Relaxed structures: amorphous SiO2/HfO2 with an oxide layer of 75% Sn and 25% Po

Each slab has the added oxide between SiO2 below and HfO2 above. Learned potentials melted, quenched and relaxed it. DFT then relaxed only its middle, for up to 12 steps.

A slab (Hf24O112Po2Si24Sn6), relaxed in r2SCAN:
168
Lattice="10.5 0 0 0 10.5 0 0 0 29" pbc="T T F"
O 7.371 4.934 5.08
O 4.651 5.591 5.052
O 1.428 1.684 5.327
O 9.384 2.866 5.322
O 2.756 3.813 5.288
O 6.246 7.569 5.267
O 9.777 0.232 5.592
Si 6.162 5.963 5.569
O 4.251 1.66 5.754
Si 10.389 1.69 5.896
O 6.855 2.518 5.932
Si 8.045 3.649 5.909
Si 3.29 5.213 5.871
O 2.093 6.323 5.883
O 6.211 10.37 5.893
Si 2.782 2.344 5.976
O 8.3 8.687 6.04
O 0.492 8.458 6.23
Si 6.706 8.83 6.213
Si 5.757 1.38 6.367
Si 9.676 9.382 6.476
Si 1.117 7.121 6.922
O 6.214 5.723 7.175
O 8.59 4.231 7.348
O 3.717 4.89 7.401
O 10.267 6.33 7.408
O 10.495 1.789 7.527
O 2.528 2.356 7.595
O 6.161 8.542 7.71
O 5.701 1.542 7.98
O 9.468 9.701 8.046
O 0.676 4.146 8.212
Si 9.78 4.975 8.174
Si 5.046 5.304 8.207
O 2.06 7.514 8.193
Si 1.121 2.605 8.369
O 5.542 4.033 9.048
Si 5.292 8.236 9.022
O 4.868 6.657 9.1
O 3.882 9.114 9.098
Si 5.441 2.438 9.319
Si 2.441 8.38 9.472
Si 9.986 9.58 9.556
O 9.286 5.238 9.69
O 1.125 9.347 9.695
O 1.183 2.07 9.91
O 3.982 2.262 10.038
O 9.636 0.48 10.238
O 6.274 8.677 10.212
O 9.033 8.506 10.264
O 6.562 2.062 10.441
O 2.802 7.566 10.796
Si 0.098 1.457 11.047
Si 7.616 8.254 11.029
Si 8.983 5.774 11.208
O 7.625 6.65 11.152
Po 3.08 0.925 11.354
O 9.64 2.579 11.607
O 2.288 4.97 11.677
O 10.272 6.513 11.861
Si 6.154 1.946 12.01
O 5.026 0.736 12.107
O 1.03 0.769 12.148
Si 3.557 7.502 12.247
O 8.566 4.667 12.316
O 7.493 9.001 12.438
O 4.399 8.851 12.46
O 5.627 3.364 12.604
Sn 3.88 4.296 12.599
O 4.507 6.228 12.584
O 2.963 2.365 12.757
Si 9.453 3.479 12.928
O 7.177 1.199 12.999
Sn 1.145 5.798 13.078
O 2.233 7.608 13.231
Hf 5.931 9.696 13.393
O 0.433 3.913 13.472
O 8.792 2.835 14.191
O 2.917 4.38 14.376
Hf 1.713 2.515 14.723
O 5.54 0.678 14.902
O 5.985 8.367 14.898
Hf 7.353 1.84 15.005
O 3.254 9.802 15.034
O 1.046 6.372 15.054
Hf 1.912 8.34 15.243
O 0.42 1.209 15.33
O 3.603 6.944 15.568
O 0.17 9.199 15.562
O 8.422 0.348 15.668
O 3.293 1.811 15.73
Si 4.154 0.454 15.769
Si 9.978 0.101 16.031
Po 5.549 6.739 15.952
O 7.084 3.395 16.165
Sn 2.401 5.273 16.15
O 1.126 3.67 16.263
O 4.156 4.875 17.044
O 4.689 10.399 17.209
O 2.158 8.205 17.328
O 10.025 0.062 17.694
O 5.425 7.638 17.774
O 9.319 2.438 17.887
O 1.513 5.576 17.93
O 5.769 2.264 18.083
Hf 7.586 3.491 18.056
O 9.544 7.86 18.138
Hf 0.395 3.731 18.314
O 9.075 4.929 18.402
Sn 3.804 9.069 18.351
O 2.387 3.008 18.504
Sn 0.594 9.028 18.495
O 2.233 10.389 18.506
Sn 4.341 3.61 18.58
O 6.18 4.834 18.801
Hf 9.255 1.048 19.549
Hf 9.403 6.543 19.549
Hf 5.914 1.014 19.704
Hf 2.198 6.213 19.704
Hf 5.659 6.519 19.656
O 3.769 7.531 19.652
Hf 2.25 1.406 19.78
O 0.417 2.28 19.837
O 7.612 2.352 19.831
O 7.51 6.964 19.948
O 0.806 7.587 19.958
O 4.411 10.085 20.025
O 7.566 10.305 20.027
O 4.163 2.192 20.082
O 0.551 4.941 20.133
O 3.965 5.012 20.084
O 0.32 10.221 20.16
O 2.294 0.83 21.779
O 5.788 0.828 21.773
O 9.297 0.831 21.771
O 2.294 6.078 21.775
O 5.792 6.079 21.775
O 9.295 6.082 21.773
O 2.292 3.556 21.969
O 5.789 3.558 21.964
O 9.291 3.559 21.966
O 2.295 8.805 21.967
O 5.79 8.807 21.971
O 9.294 8.811 21.967
Hf 0.541 4.676 22.259
Hf 4.041 4.677 22.26
Hf 7.541 4.676 22.258
Hf 0.545 9.927 22.26
Hf 4.042 9.926 22.264
Hf 7.542 9.925 22.258
Hf 2.292 2.092 23.361
Hf 5.79 2.091 23.354
Hf 9.291 2.09 23.354
Hf 2.292 7.341 23.358
Hf 5.792 7.34 23.359
Hf 9.293 7.343 23.355
O 0.542 0.802 23.73
O 4.043 0.803 23.733
O 7.543 0.801 23.724
O 0.542 6.053 23.727
O 4.041 6.051 23.73
O 7.543 6.052 23.727
O 0.539 3.243 23.784
O 4.042 3.244 23.786
O 7.539 3.241 23.78
O 0.542 8.494 23.785
O 4.04 8.493 23.791
O 7.542 8.492 23.784

A slab (Hf24O112Po2Si24Sn6), relaxed in r2SCAN:
168
Lattice="10.5 0 0 0 10.5 0 0 0 30" pbc="T T F"
O 0.847 8.879 5.428
O 0.932 1.259 5.644
O 0.265 6.257 5.755
O 2.784 7.264 5.771
Si 1.23 7.497 6.199
O 1.045 3.868 6.349
Si 0.783 10.255 6.28
O 8.918 4.305 6.418
O 5.348 8.243 6.381
O 4.71 5.647 6.508
Si 4.135 7.156 6.628
Si 10.377 4.962 6.662
Si 1.398 2.364 6.773
O 9.794 10.191 6.876
O 8.168 1.87 6.999
O 2.973 2.084 7.075
O 4.761 0.127 7.165
O 6.418 3.913 7.196
O 2.071 10.156 7.298
Si 7.937 3.423 7.372
Si 5.804 9.42 7.449
O 7.31 9.97 7.381
Si 8.584 0.428 7.623
Si 3.33 0.616 7.704
Si 5.347 4.935 7.824
O 1.03 7.616 7.828
O 0.608 2.029 8.154
O 10.328 5.417 8.224
O 3.703 7.353 8.186
O 4.253 4.157 8.733
O 5.888 6.121 8.846
O 8.192 3.64 8.946
Si 0.256 6.779 8.993
O 5.713 8.797 8.953
O 9.165 0.664 9.145
Si 4.938 7.411 9.243
O 3.46 0.611 9.312
Si 0.109 1.272 9.53
O 9.56 7.681 9.659
O 1.118 0.136 10.116
O 1.277 6.339 10.175
Si 4.648 4.04 10.29
Si 7.803 4.275 10.385
O 6.179 4.131 10.532
O 8.209 5.793 10.477
O 4.315 6.962 10.643
Si 2.652 0.207 10.671
O 10.38 2.294 10.736
Si 8.845 7.15 11.061
O 3.284 9.296 11.133
O 3.661 3.752 11.44
O 8.399 3.598 11.69
Si 1.099 6.319 11.798
Si 3.682 7.901 11.83
O 7.581 7.879 11.756
O 2.754 1.192 11.947
O 5.723 1.879 12.023
Si 9.38 2.355 12.008
O 10.105 6.973 12.076
O 8.346 1.102 12.151
O 2.311 7.293 12.419
O 6.347 9.981 12.487
O 1.283 4.947 12.562
Si 6.851 0.974 12.76
O 4.945 7.915 12.827
Sn 4.025 2.328 12.908
Si 6.509 8.44 12.877
O 10.237 2.53 13.319
O 6.804 1.301 14.359
O 4.749 3.28 14.438
O 7.003 8.205 14.36
O 0.748 10.055 14.356
O 9.839 5.243 14.645
O 7.114 5.257 14.638
O 3.801 0.954 14.792
Po 1.542 5.505 14.772
Sn 9.992 3.061 15.164
Sn 2.467 10.079 15.303
O 1.38 3.635 15.516
O 3.669 5.668 15.463
Sn 5.455 4.883 15.604
Si 8.467 5.336 15.572
O 3.594 8.598 15.613
Si 10.261 10.307 15.678
O 9.694 1.28 15.828
Hf 5.551 1.428 15.835
O 9.087 9.285 15.937
O 8.559 3.843 16.26
Hf 7.389 8.334 16.283
O 8.46 6.626 16.514
O 1.549 6.598 16.567
O 5.732 6.784 16.709
O 6.11 10.192 16.68
O 5.714 3.249 16.792
O 1.046 10.178 16.796
Hf 3.569 7.172 17.008
O 4.231 5.638 18.435
O 2.304 8.092 18.381
O 7.273 8.431 18.42
O 4.676 1.359 18.503
O 7.189 1.414 18.592
O 1.924 1.59 18.602
O 1.854 4.748 18.643
O 4.716 8.437 18.576
O 9.921 1.513 18.688
O 9.797 4.665 18.678
O 6.917 4.909 18.721
Po 0.7 6.611 18.689
O 10.094 8.694 18.704
Hf 6.079 3.059 18.894
Hf 6.01 6.709 18.935
Hf 6.004 10.191 18.855
Sn 0.688 10.395 18.879
Sn 0.691 3.163 19.133
Hf 3.357 1.458 20.103
Hf 8.557 1.413 20.201
Hf 8.501 4.932 20.186
Hf 3.273 4.972 20.163
Hf 3.37 8.396 20.16
Hf 8.667 8.461 20.16
O 2.233 10.122 20.154
O 7.445 10.127 20.329
O 7.448 3.144 20.422
O 4.728 3.268 20.413
O 2.142 6.68 20.41
O 7.467 6.766 20.356
O 2.239 3.17 20.547
O 4.757 6.718 20.638
O 9.918 6.681 20.589
O 4.729 10.195 20.562
O 9.933 3.159 20.714
O 9.977 10.271 20.657
O 3.582 1.458 22.285
O 8.83 1.456 22.281
O 3.577 4.949 22.287
O 8.827 4.949 22.288
O 3.581 8.448 22.288
O 8.829 8.446 22.287
O 0.855 1.452 22.481
O 6.106 1.451 22.477
O 6.104 4.95 22.484
O 0.853 4.951 22.49
O 0.855 8.449 22.485
O 6.105 8.45 22.481
Hf 4.989 3.2 22.77
Hf 10.24 3.2 22.774
Hf 4.99 6.698 22.771
Hf 10.24 6.7 22.777
Hf 4.993 10.201 22.77
Hf 10.243 10.201 22.768
Hf 2.327 1.451 23.869
Hf 7.577 1.451 23.865
Hf 2.326 4.949 23.873
Hf 7.575 4.949 23.872
Hf 2.326 8.449 23.872
Hf 7.575 8.449 23.869
O 3.618 3.2 24.243
O 8.869 3.199 24.245
O 3.617 6.699 24.242
O 8.867 6.7 24.247
O 3.62 10.203 24.24
O 8.869 10.203 24.235
O 1.177 3.199 24.301
O 6.428 3.199 24.295
O 1.177 6.702 24.305
O 6.427 6.701 24.297
O 1.18 10.201 24.295
O 6.43 10.202 24.295
